Relaxed structures from a DFT study of BF3 adsorbed on bare RuAl(110)

They can include metastable forms and reference structures, such as a clean host or a free molecule. Learned potentials proposed many of the starting structures, and made any amorphous part.

A slab (Al32BF3Ru32), relaxed in r2SCAN+rVV10 with the first 32 atoms held:
68
Lattice="11.9071 0 0 -5.9535 8.4196 0 0 0 23" pbc="T T F"
Al 1.488 0 5
Al 4.465 0 5
Al 7.442 0 5
Al 10.419 0 5
Ru 0 2.105 5
Ru 2.977 2.105 5
Ru 5.954 2.105 5
Ru 8.93 2.105 5
Al -1.488 4.21 5
Al 1.488 4.21 5
Al 4.465 4.21 5
Al 7.442 4.21 5
Ru -2.977 6.315 5
Ru 0 6.315 5
Ru 2.977 6.315 5
Ru 5.954 6.315 5
Ru 0 0 7.105
Ru 2.977 0 7.105
Ru 5.954 0 7.105
Ru 8.93 0 7.105
Al -1.488 2.105 7.105
Al 1.488 2.105 7.105
Al 4.465 2.105 7.105
Al 7.442 2.105 7.105
Ru -2.977 4.21 7.105
Ru 0 4.21 7.105
Ru 2.977 4.21 7.105
Ru 5.954 4.21 7.105
Al -4.465 6.315 7.105
Al -1.488 6.315 7.105
Al 1.488 6.315 7.105
Al 4.465 6.315 7.105
Al 1.488 0.001 9.229
Al 7.441 0.001 9.197
Ru -0.002 2.101 9.184
Ru 2.979 2.1 9.184
Ru 5.953 2.104 9.185
Ru 8.93 2.103 9.185
Al -1.488 4.213 9.182
Al 1.49 4.209 9.185
Al 4.463 4.213 9.182
Al 7.442 4.209 9.18
Ru -2.986 6.321 9.209
Ru 0.002 6.316 9.187
Ru 2.975 6.317 9.187
Ru 5.963 6.32 9.208
Al -1.494 8.415 9.199
Al 4.473 8.415 9.2
Al 1.489 2.132 11.247
Ru 5.941 0.002 11.281
Ru 8.941 0.002 11.278
Al -1.479 2.11 11.277
Al 4.457 2.109 11.274
Al 7.441 2.083 11.29
Ru 0.003 4.221 11.274
Ru 2.977 4.222 11.28
Ru 5.949 4.177 11.265
Ru 8.932 4.177 11.264
Al -1.488 6.31 11.271
Al 1.488 6.331 11.293
Al 4.465 6.313 11.267
Al 7.442 6.271 11.339
Ru 0.003 0.014 11.363
Ru 2.977 0.015 11.357
B -4.465 7.935 13.216
F -4.469 6.504 13.401
F 2.644 0.046 13.746
F 0.337 0.054 13.746

A slab (Al32BF3Ru32), relaxed in r2SCAN+rVV10 with the first 32 atoms held:
68
Lattice="11.9071 0 0 -5.9535 8.4196 0 0 0 23" pbc="T T F"
Al 1.488 0 5
Al 4.465 0 5
Al 7.442 0 5
Al 10.419 0 5
Ru 0 2.105 5
Ru 2.977 2.105 5
Ru 5.954 2.105 5
Ru 8.93 2.105 5
Al -1.488 4.21 5
Al 1.488 4.21 5
Al 4.465 4.21 5
Al 7.442 4.21 5
Ru -2.977 6.315 5
Ru 0 6.315 5
Ru 2.977 6.315 5
Ru 5.954 6.315 5
Ru 0 0 7.105
Ru 2.977 0 7.105
Ru 5.954 0 7.105
Ru 8.93 0 7.105
Al -1.488 2.105 7.105
Al 1.488 2.105 7.105
Al 4.465 2.105 7.105
Al 7.442 2.105 7.105
Ru -2.977 4.21 7.105
Ru 0 4.21 7.105
Ru 2.977 4.21 7.105
Ru 5.954 4.21 7.105
Al -4.465 6.315 7.105
Al -1.488 6.315 7.105
Al 1.488 6.315 7.105
Al 4.465 6.315 7.105
Al 4.465 0.001 9.18
Al 10.417 0.001 9.185
Ru 0.002 2.11 9.184
Ru 2.977 2.108 9.186
Ru 5.954 2.107 9.185
Ru 8.928 2.11 9.184
Al -1.488 4.21 9.23
Al 1.48 4.215 9.202
Al 4.467 4.21 9.197
Al 7.449 4.214 9.201
Ru -2.969 6.309 9.206
Ru -0.008 6.309 9.205
Ru 2.979 6.312 9.187
Ru 5.952 6.314 9.187
Al -4.466 8.417 9.183
Al 1.49 8.417 9.183
Al 10.418 2.081 11.248
Ru 2.976 0.032 11.265
Ru 5.957 0.03 11.266
Al 1.479 2.101 11.278
Al 4.466 2.126 11.29
Al 7.45 2.101 11.275
Ru 2.968 4.207 11.279
Ru 5.965 4.208 11.281
Al -4.465 6.321 11.272
Al 1.489 6.317 11.268
Al 4.466 6.299 11.293
Al -1.49 6.354 11.327
Ru 2.977 8.408 11.28
Ru 5.95 8.409 11.274
Ru -0.003 4.201 11.365
Ru 8.93 4.2 11.361
B -1.488 4.71 13.233
F -1.487 6.127 13.439
F -2.642 4.158 13.746
F -0.334 4.156 13.746

A slab (Al32BF3Ru32), relaxed in rev-vdW-DF2 with the first 32 atoms held:
68
Lattice="11.9714 0 0 -5.9857 8.465 0 0 0 23.1242" pbc="T T F"
Al 1.496 0 5.027
Al 4.489 0 5.027
Al 7.482 0 5.027
Al 10.475 0 5.027
Ru 0 2.116 5.027
Ru 2.993 2.116 5.027
Ru 5.986 2.116 5.027
Ru 8.978 2.116 5.027
Al -1.496 4.233 5.027
Al 1.496 4.233 5.027
Al 4.489 4.233 5.027
Al 7.482 4.233 5.027
Ru -2.993 6.349 5.027
Ru 0 6.349 5.027
Ru 2.993 6.349 5.027
Ru 5.986 6.349 5.027
Ru 0 0 7.143
Ru 2.993 0 7.143
Ru 5.986 0 7.143
Ru 8.978 0 7.143
Al -1.496 2.116 7.143
Al 1.496 2.116 7.143
Al 4.489 2.116 7.143
Al 7.482 2.116 7.143
Ru -2.993 4.233 7.143
Ru 0 4.233 7.143
Ru 2.993 4.233 7.143
Ru 5.986 4.233 7.143
Al -4.489 6.349 7.143
Al -1.496 6.349 7.143
Al 1.496 6.349 7.143
Al 4.489 6.349 7.143
Al 1.497 0.004 9.224
Al 4.49 0.002 9.228
Al 7.48 0.004 9.224
Ru 2.994 2.119 9.237
Ru 5.984 2.119 9.237
Al 1.487 4.229 9.241
Al 4.488 4.233 9.237
Al 7.493 4.229 9.242
Ru -2.995 6.346 9.232
Ru 0.002 6.346 9.232
Ru 2.993 6.347 9.234
Ru 5.986 6.346 9.235
Al 4.49 8.464 9.223
Ru -0.008 2.123 9.256
Ru 8.987 2.122 9.256
Al -1.497 4.234 9.271
Ru 2.993 0.013 11.316
Ru 5.987 0.012 11.321
Ru 2.98 4.234 11.321
Ru 5.997 4.233 11.32
Al -1.498 6.38 11.328
Ru 2.985 8.432 11.307
Ru 5.992 8.432 11.306
Al 1.492 2.113 11.356
Al 4.488 2.132 11.377
Al 7.486 2.114 11.353
Al 10.477 2.063 11.416
Ru -2.982 4.24 11.403
Ru -0.009 4.243 11.399
Al -4.476 6.349 11.359
Al 1.484 6.349 11.358
Al 4.49 6.329 11.376
B -1.502 3.776 13.322
F -1.498 2.338 13.519
F -2.662 4.323 13.849
F -0.343 4.327 13.845

A slab (Al32BF3Ru32), relaxed in vdW-DF2 with the first 32 atoms held:
68
Lattice="12.2309 0 0 -6.1155 8.6486 0 0 0 23.6256" pbc="T T F"
Al 1.528 0 5.136
Al 4.586 0 5.136
Al 7.644 0 5.136
Al 10.702 0 5.136
Ru 0 2.162 5.136
Ru 3.058 2.162 5.136
Ru 6.116 2.162 5.136
Ru 9.173 2.162 5.136
Al -1.529 4.324 5.136
Al 1.529 4.324 5.136
Al 4.586 4.324 5.136
Al 7.644 4.324 5.136
Ru -3.058 6.487 5.136
Ru 0 6.487 5.136
Ru 3.058 6.487 5.136
Ru 6.116 6.487 5.136
Ru 0 0 7.298
Ru 3.058 0 7.298
Ru 6.116 0 7.298
Ru 9.173 0 7.298
Al -1.528 2.162 7.298
Al 1.529 2.162 7.298
Al 4.586 2.162 7.298
Al 7.644 2.162 7.298
Ru -3.058 4.324 7.298
Ru 0 4.324 7.298
Ru 3.058 4.324 7.298
Ru 6.116 4.324 7.298
Al -4.586 6.487 7.298
Al -1.528 6.487 7.298
Al 1.529 6.487 7.298
Al 4.586 6.487 7.298
Al 1.529 0.001 9.432
Al 4.587 0.001 9.431
Al 7.645 0.001 9.432
Al 10.702 0.001 9.431
Ru 0.001 2.163 9.438
Ru 3.058 2.163 9.438
Ru 6.115 2.163 9.438
Ru 9.172 2.163 9.438
Al -1.529 4.325 9.434
Al 1.529 4.325 9.431
Al 4.587 4.325 9.432
Al 7.644 4.325 9.431
Ru -3.058 6.487 9.438
Ru 0.001 6.487 9.438
Ru 3.058 6.487 9.438
Ru 6.115 6.487 9.438
Ru 3.06 0 11.579
Ru 6.113 0 11.58
Al -1.529 2.162 11.605
Al 1.53 2.159 11.613
Al 4.586 2.165 11.612
Al 7.644 2.159 11.612
Ru 0.003 4.322 11.583
Ru 3.055 4.325 11.579
Ru 6.118 4.325 11.579
Ru 9.17 4.321 11.583
Al -4.586 6.488 11.612
Al -1.529 6.484 11.606
Al 1.528 6.489 11.612
Al 4.587 6.484 11.613
Ru 3.059 8.647 11.58
Ru 6.114 8.647 11.58
F -2.682 4.745 15.049
F -0.376 4.705 15.047
B -1.541 4.06 15.079
F -1.564 2.735 15.198
